Relaxed crystal structures

Lu3Ni7B2 (P63/mmc), relaxed in r2SCAN:
{"group": "P6_3/mmc", "cell": {"a": 4.975, "c": 14.074}, "sites": [["Lu", "2c", "1/3", "2/3", 0.25], ["Lu", "4f", "1/3", "2/3", 0.0327], ["Ni", "2a", 0, 0, 0], ["Ni", "12k", 0.1657, 0.3314, 0.6478], ["B", "2b", 0, 0, 0.25], ["B", "2d", "1/3", "2/3", 0.75]]}

Ni3ZnB2 (C2/m), relaxed in r2SCAN:
{"group": "C2/m", "cell": {"a": 9.425, "b": 2.854, "c": 8.359, "beta": 101.36}, "sites": [["Ni", "4i", 0.1383, 0, 0.002], ["Ni", "4i", 0.718, 0, 0.2518], ["Ni", "4i", 0.9946, 0, 0.2894], ["Zn", "4i", 0.3617, 0, 0.4753], ["B", "4i", 0.5153, 0, 0.1128], ["B", "4i", 0.3434, 0, 0.1852]]}

Ni4CdB4 (Pmmn), relaxed in r2SCAN:
{"group": "Pmmn", "origin": 2, "cell": {"a": 2.899, "b": 2.977, "c": 19.269}, "sites": [["Ni", "2a", 0.25, 0.25, 0.0393], ["Ni", "2b", 0.25, 0.75, 0.1508], ["Ni", "2b", 0.25, 0.75, 0.7717], ["Ni", "2a", 0.25, 0.25, 0.66], ["B", "2a", 0.25, 0.25, 0.9309], ["B", "2b", 0.25, 0.75, 0.8795], ["B", "2b", 0.25, 0.75, 0.2601], ["B", "2a", 0.25, 0.25, 0.3094], ["Cd", "2a", 0.25, 0.25, 0.4408]]}

Ni4HgB4 (Pmmn), relaxed in r2SCAN:
{"group": "Pmmn", "origin": 2, "cell": {"a": 2.907, "b": 2.985, "c": 19.657}, "sites": [["Ni", "2a", 0.25, 0.25, 0.0385], ["Ni", "2b", 0.25, 0.75, 0.1476], ["Ni", "2b", 0.25, 0.75, 0.7768], ["Ni", "2a", 0.25, 0.25, 0.6693], ["B", "2a", 0.25, 0.25, 0.9323], ["B", "2b", 0.25, 0.75, 0.8821], ["B", "2b", 0.25, 0.75, 0.2547], ["B", "2a", 0.25, 0.25, 0.3025], ["Hg", "2a", 0.25, 0.25, 0.4359]]}

Ni4ZnB4 (Pmmn), relaxed in r2SCAN:
{"group": "Pmmn", "origin": 2, "cell": {"a": 2.866, "b": 2.965, "c": 18.155}, "sites": [["Ni", "2a", 0.25, 0.25, 0.0419], ["Ni", "2b", 0.25, 0.75, 0.1611], ["Ni", "2b", 0.25, 0.75, 0.7561], ["Ni", "2a", 0.25, 0.25, 0.635], ["B", "2a", 0.25, 0.25, 0.9262], ["B", "2b", 0.25, 0.75, 0.8711], ["B", "2b", 0.25, 0.75, 0.2778], ["B", "2a", 0.25, 0.25, 0.3311], ["Zn", "2a", 0.25, 0.25, 0.4547]]}

Ni7Cd2B7 (Cmcm), relaxed in r2SCAN:
{"group": "Cmcm", "cell": {"a": 2.92, "b": 69.699, "c": 2.977}, "sites": [["Ni", "4c", 0, 0.0153, 0.25], ["Ni", "4c", 0, 0.463, 0.25], ["Ni", "4c", 0, 0.5677, 0.25], ["Ni", "4c", 0, 0.9106, 0.25], ["Ni", "4c", 0, 0.1201, 0.25], ["Ni", "4c", 0, 0.3586, 0.25], ["Ni", "4c", 0, 0.672, 0.25], ["B", "4c", 0, 0.4929, 0.25], ["B", "4c", 0, 0.0452, 0.25], ["B", "4c", 0, 0.9406, 0.25], ["B", "4c", 0, 0.5975, 0.25], ["B", "4c", 0, 0.3883, 0.25], ["B", "4c", 0, 0.1502, 0.25], ["B", "4c", 0, 0.8363, 0.25], ["Cd", "4c", 0, 0.7999, 0.25], ["Cd", "4c", 0, 0.7333, 0.25]]}

Ni9Cd2B9 (Cmcm), relaxed in r2SCAN:
{"group": "Cmcm", "cell": {"a": 2.916, "b": 84.365, "c": 2.975}, "sites": [["Ni", "4c", 0, 0.0127, 0.25], ["Ni", "4c", 0, 0.4694, 0.25], ["Ni", "4c", 0, 0.556, 0.25], ["Ni", "4c", 0, 0.9262, 0.25], ["Ni", "4c", 0, 0.0992, 0.25], ["Ni", "4c", 0, 0.3829, 0.25], ["Ni", "4c", 0, 0.6425, 0.25], ["Ni", "4c", 0, 0.8398, 0.25], ["Ni", "4c", 0, 0.1855, 0.25], ["B", "4c", 0, 0.4941, 0.25], ["B", "4c", 0, 0.0374, 0.25], ["B", "4c", 0, 0.9509, 0.25], ["B", "4c", 0, 0.5807, 0.25], ["B", "4c", 0, 0.4076, 0.25], ["B", "4c", 0, 0.1239, 0.25], ["B", "4c", 0, 0.8644, 0.25], ["B", "4c", 0, 0.6674, 0.25], ["B", "4c", 0, 0.3214, 0.25], ["Cd", "4c", 0, 0.2913, 0.25], ["Cd", "4c", 0, 0.2362, 0.25]]}

Ni4CdB4 (Immm), relaxed in r2SCAN:
{"group": "Immm", "cell": {"a": 2.908, "b": 2.975, "c": 57.837}, "sites": [["Cd", "2a", 0, 0, 0], ["Cd", "4i", 0, 0, 0.46], ["Ni", "4i", 0, 0, 0.0737], ["Ni", "4j", 0.5, 0, 0.3892], ["Ni", "4j", 0.5, 0, 0.1366], ["Ni", "4i", 0, 0, 0.3263], ["Ni", "4i", 0, 0, 0.1999], ["Ni", "4j", 0.5, 0, 0.263], ["B", "4i", 0, 0, 0.4161], ["B", "4j", 0.5, 0, 0.1002], ["B", "4j", 0.5, 0, 0.3533], ["B", "4i", 0, 0, 0.1638], ["B", "4i", 0, 0, 0.2902], ["B", "4j", 0.5, 0, 0.227]]}

Ni9Zn2B8 (C2/m), relaxed in r2SCAN:
{"group": "C2/m", "cell": {"a": 9.444, "b": 2.885, "c": 25.069, "beta": 106.32}, "sites": [["Ni", "4i", 0.1411, 0, 0.004], ["Ni", "4i", 0.0145, 0, 0.1003], ["Ni", "4i", 0.8875, 0, 0.1967], ["Ni", "4i", 0.7593, 0, 0.2898], ["Ni", "4i", 0.7317, 0, 0.0916], ["Ni", "4i", 0.6043, 0, 0.1879], ["Ni", "4i", 0.4788, 0, 0.2851], ["Ni", "4i", 0.3565, 0, 0.3734], ["Ni", "4i", 0.6361, 0, 0.3861], ["B", "4i", 0.519, 0, 0.0371], ["B", "4i", 0.3543, 0, 0.0592], ["B", "4i", 0.392, 0, 0.1333], ["B", "4i", 0.2272, 0, 0.1549], ["B", "4i", 0.2646, 0, 0.2288], ["B", "4i", 0.0997, 0, 0.2516], ["B", "4i", 0.1421, 0, 0.3266], ["B", "4i", 0.9765, 0, 0.3508], ["Zn", "4i", 0.0209, 0, 0.4488], ["Zn", "4i", 0.3044, 0, 0.4656]]}

Ni7Cd2B7 (Cmcm), relaxed in r2SCAN:
{"group": "Cmcm", "cell": {"a": 2.897, "b": 70.489, "c": 2.995}, "sites": [["Ni", "4c", 0, 0.0152, 0.25], ["Ni", "4c", 0, 0.4634, 0.25], ["Ni", "4c", 0, 0.567, 0.25], ["Ni", "4c", 0, 0.9116, 0.25], ["Ni", "4c", 0, 0.1189, 0.25], ["Ni", "4c", 0, 0.36, 0.25], ["Ni", "4c", 0, 0.6703, 0.25], ["B", "4c", 0, 0.493, 0.25], ["B", "4c", 0, 0.0448, 0.25], ["B", "4c", 0, 0.9412, 0.25], ["B", "4c", 0, 0.5966, 0.25], ["B", "4c", 0, 0.3894, 0.25], ["B", "4c", 0, 0.1486, 0.25], ["B", "4c", 0, 0.8379, 0.25], ["Cd", "4c", 0, 0.8022, 0.25], ["Cd", "4c", 0, 0.266, 0.25]]}

Ni7Cd2B7 (Imma), relaxed in r2SCAN:
{"group": "Imma", "cell": {"a": 2.909, "b": 2.984, "c": 70.045}, "sites": [["Ni", "4e", 0, 0.25, 0.0153], ["Ni", "4e", 0, 0.25, 0.1195], ["Ni", "4e", 0, 0.25, 0.3286], ["Ni", "4e", 0, 0.25, 0.4326], ["Ni", "4e", 0, 0.25, 0.5368], ["Ni", "4e", 0, 0.25, 0.6408], ["Ni", "4e", 0, 0.25, 0.9111], ["Cd", "4e", 0, 0.25, 0.2684], ["Cd", "4e", 0, 0.25, 0.8009], ["B", "4e", 0, 0.25, 0.045], ["B", "4e", 0, 0.25, 0.1495], ["B", "4e", 0, 0.25, 0.4029], ["B", "4e", 0, 0.25, 0.5071], ["B", "4e", 0, 0.25, 0.6112], ["B", "4e", 0, 0.25, 0.837], ["B", "4e", 0, 0.25, 0.9408]]}

Ni7Cd2B7 (Pmmn), relaxed in r2SCAN:
{"group": "Pmmn", "origin": 2, "cell": {"a": 2.921, "b": 2.982, "c": 69.978}, "sites": [["Ni", "2a", 0.25, 0.25, 0.0108], ["B", "2a", 0.25, 0.25, 0.981], ["B", "2b", 0.25, 0.75, 0.9669], ["Ni", "2b", 0.25, 0.75, 0.0413], ["Ni", "2b", 0.25, 0.75, 0.9372], ["B", "2b", 0.25, 0.75, 0.0711], ["B", "2a", 0.25, 0.25, 0.0852], ["Ni", "2a", 0.25, 0.25, 0.9066], ["Ni", "2a", 0.25, 0.25, 0.1149], ["B", "2a", 0.25, 0.25, 0.8769], ["B", "2b", 0.25, 0.75, 0.8627], ["Ni", "2b", 0.25, 0.75, 0.1455], ["Ni", "2b", 0.25, 0.75, 0.833], ["B", "2b", 0.25, 0.75, 0.1752], ["B", "2a", 0.25, 0.25, 0.1893], ["Ni", "2a", 0.25, 0.25, 0.8024], ["Ni", "2a", 0.25, 0.25, 0.2191], ["B", "2a", 0.25, 0.25, 0.7727], ["B", "2b", 0.25, 0.75, 0.7586], ["Ni", "2b", 0.25, 0.75, 0.2496], ["Ni", "2b", 0.25, 0.75, 0.7288], ["B", "2b", 0.25, 0.75, 0.2794], ["B", "2a", 0.25, 0.25, 0.2934], ["Ni", "2a", 0.25, 0.25, 0.6982], ["Ni", "2a", 0.25, 0.25, 0.323], ["B", "2a", 0.25, 0.25, 0.6683], ["B", "2b", 0.25, 0.75, 0.6548], ["Ni", "2b", 0.25, 0.75, 0.3536], ["Cd", "2b", 0.25, 0.75, 0.6187], ["Cd", "2b", 0.25, 0.75, 0.4139], ["Cd", "2a", 0.25, 0.25, 0.5493], ["Cd", "2a", 0.25, 0.25, 0.4836]]}

Ni7Cd2B7 (Imma), relaxed in r2SCAN:
{"group": "Imma", "cell": {"a": 2.901, "b": 2.991, "c": 71.058}, "sites": [["Ni", "4e", 0, 0.25, 0.0151], ["Ni", "4e", 0, 0.25, 0.1179], ["Ni", "4e", 0, 0.25, 0.3311], ["Ni", "4e", 0, 0.25, 0.4336], ["Ni", "4e", 0, 0.25, 0.5363], ["Ni", "4e", 0, 0.25, 0.6389], ["Ni", "4e", 0, 0.25, 0.9123], ["Cd", "4e", 0, 0.25, 0.732], ["Cd", "4e", 0, 0.25, 0.8038], ["B", "4e", 0, 0.25, 0.0444], ["B", "4e", 0, 0.25, 0.1474], ["B", "4e", 0, 0.25, 0.4042], ["B", "4e", 0, 0.25, 0.507], ["B", "4e", 0, 0.25, 0.6096], ["B", "4e", 0, 0.25, 0.8393], ["B", "4e", 0, 0.25, 0.9417]]}
